Relaxed surfaces of Sc9B16Hg4 (P-6m2)

Miller indices refer to the conventional cell with roughly a = 3.2 Å, c = 41.5 Å. A slab's termination, or an adsorbate's site, needn't be the most stable one. Unless it was free, the lattice is the bulk crystal's, which may come from another functional.

A (0001) slab (16 B, 4 Hg and 9 Sc atoms), relaxed in r2SCAN:
29
Lattice="3.1592 0 0 -1.5796 2.7359 0 0 0 53.4861" pbc="T T F"
Hg 0 1.824 7.316
Hg 0 1.824 10.263
Sc 0 0 12.725
B 1.58 0.912 14.4
B 0 1.824 14.402
Sc 0 0 16.185
B 1.58 0.912 17.941
B 0 1.824 17.941
Sc 0 0 19.699
B 1.58 0.912 21.464
B 0 1.824 21.464
Sc 0 0 23.222
B 1.58 0.912 24.983
B 0 1.824 24.983
Sc 0 0 26.743
B 1.58 0.912 28.503
B 0 1.824 28.503
Sc 0 0 30.264
B 1.58 0.912 32.023
B 0 1.824 32.022
Sc 0 0 33.787
B 1.58 0.912 35.545
B 0 1.824 35.545
Sc 0 0 37.301
B 1.58 0.912 39.086
B 0 1.824 39.084
Sc 0 0 40.761
Hg 0 1.824 43.223
Hg 0 1.824 46.17

A (10-16) slab (80 B, 20 Hg and 45 Sc atoms), relaxed in r2SCAN with the first 47 atoms held:
145
Lattice="3.1592 0 0 0 44.6312 0 0 0 27.6025" pbc="T T F"
B 1.58 39.894 11.537
B 0 2.818 11.583
Hg 1.58 10.932 11.85
B 0 24.429 12.285
B 1.58 32.008 12.34
B 1.58 2.482 12.43
B 0 39.559 12.385
Hg 0 19.947 12.473
Sc 1.58 22.545 12.52
Sc 0 30.029 12.538
Sc 0 0.514 12.633
Sc 1.58 37.587 12.585
Sc 1.58 7.998 12.651
B 1.58 28.061 12.74
B 0 35.616 12.786
B 1.58 43.167 12.831
B 0 6.108 12.884
Hg 1.58 13.58 12.897
B 0 27.726 13.589
B 1.58 35.28 13.634
B 1.58 5.779 13.734
B 0 42.831 13.679
Sc 1.58 25.759 13.791
Sc 0 33.306 13.834
Sc 0 3.779 13.924
Sc 1.58 40.863 13.881
Hg 1.58 16.292 13.97
B 0 23.765 13.983
B 1.58 31.337 14.036
B 1.58 1.812 14.127
B 0 38.888 14.081
Hg 0 9.926 14.394
B 1.58 23.423 14.829
B 0 31.002 14.884
B 1.58 38.553 14.929
B 0 1.476 14.974
Hg 1.58 18.941 15.017
Sc 0 21.539 15.064
Sc 1.58 29.023 15.082
Sc 0 36.581 15.13
Sc 0 6.992 15.195
Sc 1.58 44.139 15.177
B 0 27.055 15.284
B 1.58 34.609 15.33
B 1.58 5.101 15.428
Hg 0 12.574 15.441
B 0 42.16 15.375
Sc 1.58 9.603 7.243
Sc 0 31.994 7.507
Sc 0 2.435 7.599
Hg 1.58 15.683 7.559
Sc 1.58 39.527 7.55
B 1.58 30.237 7.88
B 0 37.761 7.919
B 1.58 0.671 7.967
B 0 8.124 7.983
B 0 29.803 8.542
B 0 0.234 8.618
Hg 0 11.822 8.643
B 1.58 37.324 8.572
B 1.58 7.756 8.7
Hg 1.58 18.503 8.731
Sc 1.58 27.795 8.651
Sc 0 35.331 8.72
Sc 0 5.758 8.809
Sc 1.58 42.874 8.764
B 1.58 33.339 9.011
B 0 40.878 9.048
B 1.58 3.793 9.095
B 0 25.993 9.113
B 1.58 25.561 9.748
Hg 1.58 21.156 9.753
B 0 33.032 9.806
B 1.58 40.568 9.842
B 0 3.481 9.89
Sc 0 23.712 9.904
Sc 0 9.023 10.138
Hg 0 14.389 10.092
Sc 1.58 31.061 10.074
Sc 0 38.595 10.114
Sc 1.58 1.513 10.163
B 0 29.06 10.217
B 1.58 36.577 10.249
B 1.58 7.079 10.343
B 0 44.119 10.294
B 1.58 28.736 11.049
B 0 36.257 11.088
B 1.58 43.803 11.133
B 0 6.766 11.189
Hg 0 17.255 11.29
Sc 0 26.803 11.303
Sc 1.58 34.32 11.296
Sc 0 41.867 11.338
Sc 1.58 4.789 11.375
B 1.58 24.764 11.454
B 0 32.352 11.513
B 1.58 26.723 16.109
B 0 34.299 16.143
B 1.58 41.854 16.188
B 0 4.806 16.255
Sc 0 24.702 16.267
Sc 1.58 32.27 16.311
Sc 1.58 2.77 16.413
Sc 0 39.835 16.355
B 1.58 22.739 16.515
B 0 30.314 16.61
B 0 0.815 16.702
Hg 0 15.235 16.72
B 1.58 37.884 16.651
Hg 1.58 8.955 16.995
B 0 22.396 17.35
B 1.58 30.006 17.433
B 1.58 0.507 17.526
B 0 37.578 17.477
Sc 1.58 20.486 17.571
Sc 0 27.902 17.658
Sc 1.58 35.517 17.685
Sc 0 43.074 17.728
Sc 1.58 5.948 17.798
Hg 0 17.908 17.771
B 1.58 25.94 17.794
B 0 33.581 17.801
B 1.58 41.141 17.844
B 0 4.082 17.909
Hg 1.58 11.606 18.245
B 0 25.521 18.431
B 1.58 33.189 18.454
B 0 40.75 18.5
B 1.58 3.687 18.567
Sc 1.58 23.742 18.918
B 0 21.727 19.011
Sc 0 31.514 18.976
Sc 1.58 39.081 19.026
Sc 0 2.004 19.076
B 1.58 29.389 19.221
B 0 36.963 19.271
B 1.58 44.519 19.317
Hg 1.58 14.409 19.53
Hg 0 7.804 19.611
B 0 29.239 19.635
B 1.58 21.335 19.72
B 1.58 36.807 19.688
B 0 44.358 19.734
Sc 0 19.832 20.444
Hg 1.58 17.199 20.584

A (10-11) slab (64 B, 16 Hg and 36 Sc atoms), relaxed in r2SCAN with the first 51 atoms held:
116
Lattice="3.1592 0 0 1.5796 41.5928 0 0 0 27.8154" pbc="T T F"
B 3.159 1.276 11.553
Hg 1.58 15.99 11.609
Sc 3.159 30.52 11.653
B 3.159 4.787 11.784
Hg 1.58 18.831 11.796
Sc 3.159 34.023 11.884
B 3.159 8.302 12.016
Hg 1.58 21.742 11.988
Sc 3.159 37.538 12.116
B 3.159 11.84 12.249
Hg 1.58 24.583 12.175
Sc 3.159 41.053 12.347
B 1.58 28.68 12.446
Sc 1.58 2.975 12.579
B 1.58 32.21 12.678
Sc 1.58 6.49 12.811
B 1.58 35.726 12.91
Sc 1.58 9.993 13.042
B 1.58 39.237 13.141
Sc 1.58 13.442 13.269
B 3.159 1.156 13.373
B 3.159 28.613 13.355
B 3.159 4.667 13.604
B 3.159 32.151 13.588
B 3.159 8.183 13.836
B 3.159 35.666 13.82
B 3.159 11.713 14.069
B 3.159 39.177 14.051
Sc 1.58 26.891 14.155
B 1.58 1.096 14.283
Hg 3.159 15.81 14.339
Sc 1.58 30.34 14.383
B 1.58 4.607 14.514
Hg 3.159 18.651 14.526
Sc 1.58 33.843 14.614
B 1.58 8.122 14.746
Hg 3.159 21.562 14.718
Sc 1.58 37.358 14.845
Hg 3.159 24.403 14.905
B 1.58 11.66 14.979
Sc 1.58 40.873 15.077
B 3.159 28.5 15.175
Sc 3.159 2.795 15.309
B 3.159 32.03 15.408
Sc 3.159 6.31 15.541
B 3.159 35.546 15.64
Sc 3.159 9.813 15.772
B 3.159 39.057 15.871
Sc 3.159 13.262 15.999
B 1.58 0.976 16.103
B 1.58 28.433 16.085
B 1.58 36.052 7.858
B 3.159 1.487 8.321
B 3.159 36.021 8.302
B 1.58 1.459 8.768
B 3.159 12.025 9.005
Sc 1.58 30.649 8.973
Sc 1.58 34.093 9.186
Sc 1.58 37.806 9.446
B 1.58 11.99 9.469
Sc 1.58 41.139 9.668
B 3.159 29.057 9.846
Sc 3.159 3.249 9.894
B 3.159 32.366 10.012
Sc 3.159 6.666 10.178
B 3.159 35.896 10.184
Sc 3.159 10.089 10.338
B 3.159 39.409 10.496
Sc 3.159 13.678 10.582
B 1.58 28.851 10.599
B 1.58 1.338 10.655
B 1.58 4.876 10.927
B 1.58 32.31 10.871
B 1.58 35.843 11.076
B 1.58 8.32 11.154
B 1.58 11.869 11.35
Sc 3.159 27.133 11.343
B 1.58 39.353 11.363
B 1.58 4.461 16.343
B 1.58 31.988 16.31
B 1.58 35.498 16.483
B 1.58 8.033 16.569
B 1.58 11.562 16.777
Sc 3.159 26.592 16.821
B 1.58 38.995 16.77
B 3.159 0.906 16.943
B 3.159 4.388 17.233
Hg 1.58 15.595 17.151
Sc 3.159 30.048 17.168
Sc 3.159 33.778 17.294
B 3.159 7.991 17.464
Hg 1.58 18.424 17.461
Sc 3.159 37.099 17.526
B 3.159 11.55 17.659
Hg 1.58 21.349 17.663
Hg 1.58 24.202 17.806
Sc 3.159 40.774 17.767
B 1.58 28.191 17.864
Sc 1.58 2.492 17.983
Sc 1.58 6.141 18.249
B 1.58 31.909 18.205
Sc 1.58 9.759 18.438
B 3.159 28.001 18.638
Sc 1.58 13.025 18.742
B 3.159 31.887 18.663
B 1.58 38.87 18.663
B 3.159 4.223 19.121
B 3.159 38.84 19.114
B 3.159 7.921 19.36
B 1.58 4.2 19.584
B 1.58 7.887 19.825
Sc 1.58 26.768 19.763
Hg 3.159 15.287 20.026
Hg 3.159 18.224 20.357
Hg 3.159 21.344 20.594
Hg 3.159 24.318 20.681

A (10-16) slab (80 B, 20 Hg and 45 Sc atoms), relaxed in r2SCAN with the first 48 atoms held:
145
Lattice="3.1592 0 0 0 44.6312 0 0 0 27.7534" pbc="T T F"
B 1.58 7.114 11.631
Hg 0 14.586 11.644
B 0 44.173 11.578
B 1.58 28.732 12.336
B 0 36.286 12.381
B 1.58 43.838 12.426
B 0 6.785 12.482
Sc 0 26.765 12.538
Sc 1.58 34.312 12.581
Sc 0 41.869 12.628
Sc 1.58 4.785 12.671
Hg 0 17.299 12.717
B 1.58 24.771 12.73
B 0 32.343 12.783
B 1.58 39.894 12.828
B 0 2.818 12.874
Hg 1.58 10.932 13.141
B 0 24.429 13.576
B 1.58 32.008 13.631
B 1.58 2.482 13.722
B 0 39.559 13.676
Hg 0 19.947 13.764
Sc 1.58 22.545 13.811
Sc 0 30.029 13.83
Sc 0 0.514 13.924
Sc 1.58 7.998 13.942
Sc 1.58 37.587 13.877
B 1.58 28.061 14.032
B 0 35.616 14.078
B 1.58 43.167 14.122
B 0 6.108 14.175
Hg 1.58 13.58 14.188
B 0 27.726 14.88
B 1.58 35.28 14.926
B 1.58 5.779 15.026
B 0 42.831 14.97
Sc 1.58 25.759 15.082
Sc 0 33.306 15.125
Sc 0 3.779 15.215
Sc 1.58 40.863 15.172
Hg 1.58 16.292 15.261
B 0 23.765 15.275
B 1.58 31.337 15.327
B 1.58 1.812 15.418
B 0 38.888 15.372
Hg 0 9.926 15.685
B 1.58 23.423 16.12
B 0 31.002 16.175
Hg 0 19.421 7.475
Sc 0 28.717 7.504
Sc 0 43.756 7.591
Hg 1.58 12.69 7.653
B 1.58 26.991 7.874
B 0 34.105 8.02
B 1.58 42.015 7.972
B 0 4.58 8.113
Hg 0 22.157 8.431
B 1.58 33.948 8.441
B 1.58 4.426 8.533
B 0 26.544 8.532
Sc 1.58 9.831 8.618
Sc 1.58 24.69 8.642
B 0 41.586 8.636
Hg 1.58 15.503 8.732
Sc 0 31.872 8.742
Sc 0 2.343 8.821
Sc 1.58 39.585 8.756
B 1.58 30.005 9.035
B 1.58 0.459 9.101
B 0 37.792 9.233
B 0 8.316 9.315
B 0 29.703 9.833
B 0 0.162 9.902
B 1.58 37.375 9.863
B 1.58 7.905 10.011
Hg 1.58 18.253 10.016
Sc 0 35.425 10.01
Sc 0 5.902 10.093
Sc 1.58 27.754 10.088
B 0 25.752 10.199
B 1.58 33.318 10.223
Sc 1.58 42.843 10.168
B 1.58 3.794 10.316
B 0 40.862 10.313
Hg 0 11.913 10.443
B 1.58 25.403 11.027
B 0 3.481 11.147
Hg 1.58 20.948 11.087
B 0 33.009 11.057
B 1.58 40.546 11.146
Sc 0 23.528 11.231
Sc 1.58 31.038 11.292
Sc 1.58 1.514 11.374
Sc 0 38.622 11.405
Sc 0 9.064 11.504
B 0 29.06 11.515
B 1.58 36.605 11.558
B 0 1.483 16.239
B 1.58 38.57 16.196
Sc 0 21.464 16.261
Sc 0 36.552 16.349
Sc 1.58 29.029 16.38
Sc 0 7.014 16.536
Hg 1.58 18.876 16.485
Sc 1.58 44.139 16.464
B 0 27.063 16.606
B 1.58 34.629 16.608
B 1.58 5.13 16.714
B 0 42.166 16.697
Hg 0 12.597 16.883
B 1.58 26.751 17.439
B 0 34.313 17.44
B 0 4.789 17.547
B 1.58 41.857 17.53
Sc 1.58 32.331 17.585
Sc 1.58 2.791 17.669
B 1.58 22.654 17.741
Sc 0 24.642 17.66
Sc 0 39.751 17.744
B 0 0.845 17.922
B 0 30.381 17.851
B 1.58 37.8 17.891
Hg 0 15.35 18.211
Hg 1.58 8.785 18.399
B 0 22.236 18.428
B 0 37.383 18.521
B 1.58 0.541 18.721
B 1.58 30.085 18.652
Sc 0 28.201 18.933
Sc 1.58 35.59 18.997
Sc 0 43.306 19.013
Sc 1.58 5.862 19.062
Sc 1.58 20.732 19.133
B 0 33.588 19.117
B 0 4.014 19.225
B 1.58 26.118 19.22
Hg 0 18.11 19.265
B 1.58 41.228 19.313
Hg 1.58 11.484 19.468
B 0 25.963 19.64
B 0 41.072 19.734
B 1.58 33.16 19.781
B 1.58 3.571 19.88
Sc 0 1.835 20.25
Sc 0 31.418 20.163

A (10-16) slab (80 B, 20 Hg and 45 Sc atoms), relaxed in r2SCAN with the first 48 atoms held:
145
Lattice="3.1592 0 0 0 44.6312 0 0 0 27.5639" pbc="T T F"
B 0 29.067 11.487
B 1.58 36.622 11.533
B 1.58 7.114 11.631
Hg 0 14.586 11.644
B 0 44.173 11.578
B 1.58 28.732 12.336
B 0 36.286 12.381
B 1.58 43.838 12.426
B 0 6.785 12.482
Sc 0 26.765 12.538
Sc 1.58 34.312 12.581
Sc 0 41.869 12.628
Sc 1.58 4.785 12.671
Hg 0 17.299 12.717
B 1.58 24.771 12.73
B 0 32.343 12.783
B 1.58 39.894 12.828
B 0 2.818 12.874
Hg 1.58 10.932 13.141
B 0 24.429 13.576
B 1.58 32.008 13.631
B 1.58 2.482 13.722
B 0 39.559 13.676
Hg 0 19.947 13.764
Sc 1.58 22.545 13.811
Sc 0 30.029 13.83
Sc 0 0.514 13.924
Sc 1.58 7.998 13.942
Sc 1.58 37.587 13.877
B 1.58 28.061 14.032
B 0 35.616 14.078
B 1.58 43.167 14.122
B 0 6.108 14.175
Hg 1.58 13.58 14.188
B 0 27.726 14.88
B 1.58 35.28 14.926
B 1.58 5.779 15.026
B 0 42.831 14.97
Sc 1.58 25.759 15.082
Sc 0 33.306 15.125
Sc 0 3.779 15.215
Sc 1.58 40.863 15.172
Hg 1.58 16.292 15.261
B 0 23.765 15.275
B 1.58 31.337 15.327
B 1.58 1.812 15.418
B 0 38.888 15.372
Hg 0 9.926 15.685
Hg 0 19.463 7.481
Sc 0 28.797 7.495
Sc 1.58 36.262 7.547
Sc 1.58 6.635 7.608
Sc 0 43.803 7.595
Hg 1.58 12.702 7.672
B 1.58 27.05 7.857
B 0 34.498 7.916
B 0 4.927 8.016
B 1.58 42.035 7.961
Hg 0 22.206 8.415
B 0 26.598 8.511
Sc 1.58 24.74 8.628
B 1.58 34.061 8.573
B 0 41.596 8.612
B 1.58 4.496 8.68
Sc 1.58 9.878 8.717
Hg 1.58 15.523 8.736
Sc 0 32.077 8.722
Sc 0 2.512 8.808
Sc 1.58 39.604 8.76
B 1.58 30.095 9.012
B 0 37.611 9.045
B 1.58 0.518 9.09
B 0 8.089 9.113
B 0 29.778 9.802
B 1.58 37.301 9.839
B 0 0.211 9.885
B 1.58 7.767 9.923
Hg 1.58 18.278 10.014
Sc 1.58 27.808 10.068
Sc 0 35.327 10.111
Sc 0 5.778 10.204
B 0 25.786 10.188
B 1.58 33.313 10.25
Sc 1.58 42.873 10.156
B 1.58 3.764 10.341
B 0 40.852 10.29
Hg 0 11.921 10.464
B 1.58 25.43 11.019
Hg 1.58 20.975 11.076
B 0 32.989 11.088
B 1.58 40.532 11.128
B 0 3.447 11.179
Sc 0 23.554 11.215
Sc 0 9.031 11.35
Sc 1.58 31.049 11.294
Sc 0 38.594 11.334
Sc 1.58 1.514 11.382
B 1.58 23.389 16.096
B 0 31.025 16.14
B 0 1.502 16.231
B 1.58 38.581 16.185
Sc 0 21.45 16.258
Sc 1.58 28.992 16.307
Sc 0 36.56 16.352
Sc 1.58 44.121 16.398
Sc 0 7.023 16.519
Hg 1.58 18.868 16.487
B 0 27.037 16.602
B 1.58 34.611 16.648
B 1.58 5.119 16.721
B 0 42.167 16.693
Hg 0 12.612 16.87
B 1.58 26.717 17.423
B 0 34.303 17.473
B 1.58 41.861 17.518
B 0 4.801 17.56
B 1.58 22.639 17.731
Sc 0 24.625 17.65
Sc 1.58 32.241 17.682
Sc 0 39.803 17.727
Sc 1.58 2.747 17.783
B 0 30.302 17.799
B 1.58 37.868 17.841
B 0 0.795 17.887
Hg 0 15.348 18.224
Hg 1.58 8.98 18.282
B 0 22.223 18.421
B 1.58 29.907 18.449
B 1.58 0.405 18.542
B 0 37.475 18.496
Sc 1.58 6.15 18.985
Sc 0 28.224 18.961
Sc 1.58 35.806 19.021
Sc 1.58 20.725 19.135
Sc 0 43.364 19.066
B 1.58 26.1 19.211
B 0 4.185 19.349
Hg 0 18.106 19.271
B 0 33.689 19.266
B 1.58 41.249 19.313
Hg 1.58 11.628 19.506
B 0 25.955 19.627
B 1.58 33.534 19.683
B 0 41.095 19.731
B 1.58 4.021 19.785

A (10-13) slab (64 B, 16 Hg and 36 Sc atoms), relaxed in r2SCAN with the first 52 atoms held:
116
Lattice="3.1592 0 0 1.5796 42.3066 0 0 0 28.4802" pbc="T T F"
Hg 3.159 21.08 12.049
B 1.58 7.396 12.132
B 1.58 35.359 12.084
Sc 3.159 12.684 12.248
Sc 1.58 26.438 12.179
Sc 3.159 40.714 12.213
B 3.159 3.763 12.343
B 3.159 31.727 12.295
Hg 3.159 23.874 12.601
B 1.58 10.866 12.818
Sc 1.58 29.828 12.849
B 1.58 38.811 12.767
Sc 1.58 1.863 12.897
B 3.159 7.218 13.026
B 3.159 35.182 12.978
B 3.159 27.902 13.398
B 1.58 42.263 13.449
Sc 1.58 33.272 13.53
Sc 1.58 5.319 13.58
Hg 1.58 14.894 13.614
B 3.159 10.697 13.714
B 3.159 38.634 13.661
B 3.159 3.409 14.132
B 3.159 31.372 14.084
Hg 1.58 17.688 14.167
Sc 1.58 36.728 14.214
Sc 1.58 8.763 14.261
B 1.58 27.717 14.291
B 3.159 42.087 14.344
Hg 1.58 20.549 14.733
B 3.159 6.865 14.815
B 3.159 34.828 14.768
Sc 1.58 12.153 14.932
Sc 3.159 25.907 14.863
Sc 1.58 40.183 14.897
B 1.58 3.232 15.027
B 1.58 31.196 14.979
Hg 1.58 23.343 15.285
B 3.159 10.336 15.502
Sc 3.159 29.297 15.533
B 3.159 38.28 15.45
Sc 3.159 1.332 15.58
B 1.58 6.687 15.71
B 1.58 34.651 15.662
B 1.58 27.371 16.082
B 3.159 41.733 16.133
Sc 3.159 32.741 16.214
Sc 3.159 4.788 16.264
Hg 3.159 14.363 16.298
B 1.58 38.103 16.345
B 1.58 10.166 16.398
B 1.58 30.841 16.768
B 1.58 11.799 7.84
Sc 1.58 6.287 8.283
B 3.159 11.709 8.292
Sc 1.58 9.705 8.911
B 3.159 4.621 8.963
B 3.159 7.859 9.517
Sc 1.58 13.257 9.602
Sc 1.58 41.191 9.564
B 1.58 4.307 9.676
B 3.159 11.364 10.139
Sc 3.159 2.39 10.184
Sc 3.159 30.289 10.223
B 3.159 39.5 10.23
B 1.58 7.707 10.356
B 1.58 0.475 10.808
Hg 3.159 15.498 10.78
B 1.58 28.573 10.886
Sc 3.159 33.793 10.933
Sc 3.159 5.849 10.973
B 1.58 11.213 11.029
B 1.58 39.196 10.959
Hg 3.159 18.263 11.334
B 1.58 31.914 11.448
B 1.58 3.888 11.464
Sc 3.159 37.277 11.501
B 3.159 0.317 11.648
Sc 3.159 9.301 11.56
B 3.159 28.278 11.598
B 1.58 2.885 16.786
Sc 3.159 36.171 16.838
Sc 3.159 8.337 16.902
B 3.159 27.142 16.949
Hg 3.159 17.102 17.039
B 1.58 41.595 17.022
B 3.159 2.63 17.504
Sc 1.58 25.243 17.459
B 1.58 34.326 17.465
B 1.58 6.406 17.593
Sc 3.159 11.56 17.616
Hg 3.159 19.954 17.63
B 3.159 30.647 17.649
Sc 3.159 39.605 17.601
B 3.159 6.316 18.058
Hg 3.159 22.753 18.135
B 1.58 37.728 18.088
Sc 1.58 28.609 18.235
Sc 1.58 1.049 18.295
B 3.159 34.182 18.339
B 3.159 26.686 18.694
B 3.159 37.461 18.794
Sc 1.58 32.264 18.864
B 1.58 41.311 18.895
Hg 1.58 13.673 19.123
B 3.159 41.232 19.335
B 1.58 26.403 19.44
B 3.159 30.28 19.499
Sc 1.58 35.908 19.604
Hg 1.58 16.521 19.874
B 1.58 30.208 19.965
B 3.159 33.885 20.212
Sc 3.159 25.039 20.4
Hg 1.58 19.558 20.541
B 1.58 33.788 20.659
Hg 1.58 22.491 20.999

A (10-12) slab (64 B, 16 Hg and 36 Sc atoms), relaxed in r2SCAN with the first 58 atoms held:
116
Lattice="3.1592 0 0 0 41.8619 0 0 0 28.795" pbc="T T F"
Sc 0 41.147 11.741
B 0 28.667 11.935
B 1.58 8.129 11.987
B 1.58 35.794 11.955
Hg 0 15.827 12.082
Sc 0 2.777 12.201
B 0 32.183 12.399
B 1.58 39.283 12.415
B 1.58 11.645 12.45
Hg 0 18.651 12.454
Sc 1.58 26.897 12.622
Sc 0 6.27 12.662
Hg 0 21.542 12.835
B 1.58 0.91 12.875
B 0 35.675 12.859
Sc 0 9.75 13.121
Sc 1.58 30.323 13.073
Hg 0 24.366 13.208
B 1.58 4.399 13.335
B 0 39.164 13.319
Sc 1.58 33.804 13.532
Sc 0 13.176 13.572
B 0 28.436 13.744
B 0 0.791 13.779
B 1.58 7.892 13.795
Sc 1.58 37.297 13.993
B 0 4.28 14.239
B 0 31.944 14.207
B 1.58 11.399 14.258
Sc 1.58 40.789 14.453
B 1.58 28.31 14.648
B 0 7.772 14.699
B 0 35.437 14.667
Hg 1.58 15.47 14.794
Sc 1.58 2.419 14.914
B 1.58 31.825 15.111
B 0 38.925 15.127
B 0 11.287 15.163
Hg 1.58 18.293 15.167
Sc 0 26.54 15.334
Sc 1.58 5.912 15.374
Hg 1.58 21.185 15.548
B 0 0.552 15.587
B 1.58 35.317 15.571
Sc 1.58 9.393 15.833
Sc 0 29.966 15.786
Hg 1.58 24.008 15.92
B 0 4.041 16.047
B 1.58 38.806 16.031
Sc 0 33.446 16.245
Sc 1.58 12.819 16.285
B 1.58 0.433 16.491
B 0 7.534 16.508
B 1.58 28.079 16.457
Sc 0 36.94 16.705
B 1.58 31.586 16.919
B 1.58 3.922 16.951
B 0 11.041 16.97
B 1.58 1.551 7.864
B 0 1.501 8.292
Sc 1.58 41.311 9.01
B 1.58 12.041 9.225
Sc 1.58 3.229 9.544
B 0 11.976 9.686
B 0 39.737 9.881
Sc 1.58 6.616 10.052
B 0 1.271 10.163
Sc 1.58 10.023 10.429
Sc 0 30.6 10.429
B 1.58 39.51 10.619
B 0 4.782 10.688
Sc 1.58 13.587 10.906
Sc 0 34.153 10.909
B 1.58 1.153 11.041
B 0 8.203 11.128
B 1.58 28.93 11.204
Sc 0 37.647 11.26
B 1.58 32.312 11.541
B 1.58 4.654 11.553
B 0 11.731 11.555
Sc 0 40.449 17.176
B 0 27.906 17.338
B 1.58 7.458 17.401
B 1.58 35.122 17.399
Sc 0 1.95 17.568
Hg 0 15.062 17.588
B 1.58 10.993 17.839
B 0 31.453 17.811
B 1.58 38.607 17.812
Sc 1.58 26.043 17.967
Sc 0 5.57 18.067
Hg 0 17.861 18.081
B 0 35.034 18.284
Sc 0 9.151 18.494
Hg 0 20.76 18.476
Sc 1.58 29.454 18.526
B 0 38.392 18.542
B 1.58 3.611 18.816
Hg 0 23.594 18.799
Sc 1.58 33.148 18.927
Sc 0 12.394 19.015
B 0 27.564 19.107
B 0 3.553 19.277
B 1.58 7.264 19.295
Sc 1.58 36.861 19.441
B 0 31.205 19.682
B 0 7.199 19.76
B 1.58 27.328 19.869
B 1.58 31.161 20.149
B 0 34.865 20.166
Hg 1.58 14.571 20.436
B 1.58 34.8 20.612
Sc 0 26.03 20.916
Hg 1.58 17.477 20.955
Hg 1.58 20.567 21.401
Hg 1.58 23.525 21.673

A (10-14) slab (64 B, 16 Hg and 36 Sc atoms), relaxed in r2SCAN with the first 45 atoms held:
116
Lattice="3.1592 0 0 0 42.9213 0 0 0 25.5609" pbc="T T F"
Hg 1.58 22.602 10.792
B 1.58 2.081 11.04
B 1.58 30.458 10.978
B 0 34.097 10.994
B 0 41.367 11.025
B 1.58 9.381 11.079
Hg 0 13.576 11.242
Sc 0 28.529 11.412
Sc 0 7.417 11.504
Sc 1.58 39.433 11.458
B 1.58 26.572 11.839
B 0 1.849 11.922
B 1.58 5.488 11.938
B 1.58 33.864 11.876
B 0 37.499 11.891
Hg 0 16.33 11.968
Sc 0 31.923 12.307
Sc 0 10.759 12.385
Sc 1.58 42.839 12.356
Hg 0 19.15 12.711
B 0 26.332 12.719
B 1.58 29.993 12.741
B 0 5.255 12.82
B 1.58 8.909 12.84
B 1.58 37.267 12.773
B 0 40.902 12.788
Sc 1.58 24.49 13.176
Sc 0 35.33 13.205
Sc 1.58 3.325 13.254
Hg 0 21.904 13.438
B 0 29.761 13.623
B 1.58 33.399 13.639
B 0 1.384 13.686
B 0 8.683 13.724
B 1.58 40.67 13.67
Hg 1.58 12.879 13.887
Sc 1.58 6.719 14.149
Sc 1.58 27.831 14.057
Sc 0 38.736 14.103
B 0 25.874 14.484
B 0 33.167 14.521
B 1.58 36.802 14.536
B 1.58 1.151 14.567
B 0 4.79 14.584
Hg 1.58 15.633 14.613
B 1.58 31.2 7.804
B 1.58 10.122 7.909
Sc 1.58 25.974 7.929
B 0 42.105 7.861
Sc 1.58 4.67 8.022
Hg 0 23.479 7.961
Sc 0 36.669 7.975
B 0 31.089 8.25
Hg 1.58 14.211 8.349
B 1.58 41.993 8.3
B 0 10.012 8.363
B 0 2.997 8.606
B 1.58 35.005 8.559
Sc 1.58 29.104 8.82
Sc 0 39.972 8.833
Sc 1.58 7.995 8.878
Hg 1.58 17.075 9.152
B 1.58 2.642 9.303
B 0 27.204 9.252
B 0 34.654 9.26
B 1.58 38.146 9.325
B 0 6.138 9.37
Sc 1.58 32.716 9.631
Sc 0 0.711 9.68
Sc 1.58 11.521 9.724
Hg 1.58 19.929 9.876
B 1.58 27.009 10.104
B 0 30.659 10.101
B 1.58 41.565 10.144
B 1.58 5.929 10.194
B 0 9.58 10.192
B 0 37.94 10.153
Sc 0 25.138 10.529
Sc 0 4.045 10.698
Sc 1.58 36.051 10.65
Sc 1.58 31.203 14.865
Sc 0 42.118 14.911
Sc 1.58 10.106 15.077
B 1.58 25.641 15.36
B 0 29.322 15.365
B 0 36.605 15.417
B 1.58 40.229 15.408
B 1.58 4.583 15.459
B 0 8.227 15.454
Hg 1.58 18.398 15.543
Sc 0 23.712 15.844
Sc 0 2.53 15.929
Sc 1.58 34.537 15.881
B 1.58 29.108 16.192
B 0 40.023 16.236
B 1.58 0.593 16.301
B 1.58 8.03 16.313
Hg 1.58 21.171 16.308
B 0 32.606 16.259
Sc 0 6.139 16.747
Hg 0 12.086 16.717
Sc 0 27.254 16.678
Sc 1.58 38.197 16.728
B 0 0.243 17.002
B 1.58 32.253 16.955
B 1.58 25.231 17.202
B 1.58 4.153 17.311
B 0 36.177 17.262
Hg 0 14.813 17.454
Sc 0 30.577 17.537
Sc 0 9.28 17.604
Sc 1.58 41.5 17.586
B 0 25.138 17.652
B 1.58 36.064 17.701
B 0 4.041 17.759
Hg 0 17.747 18.307
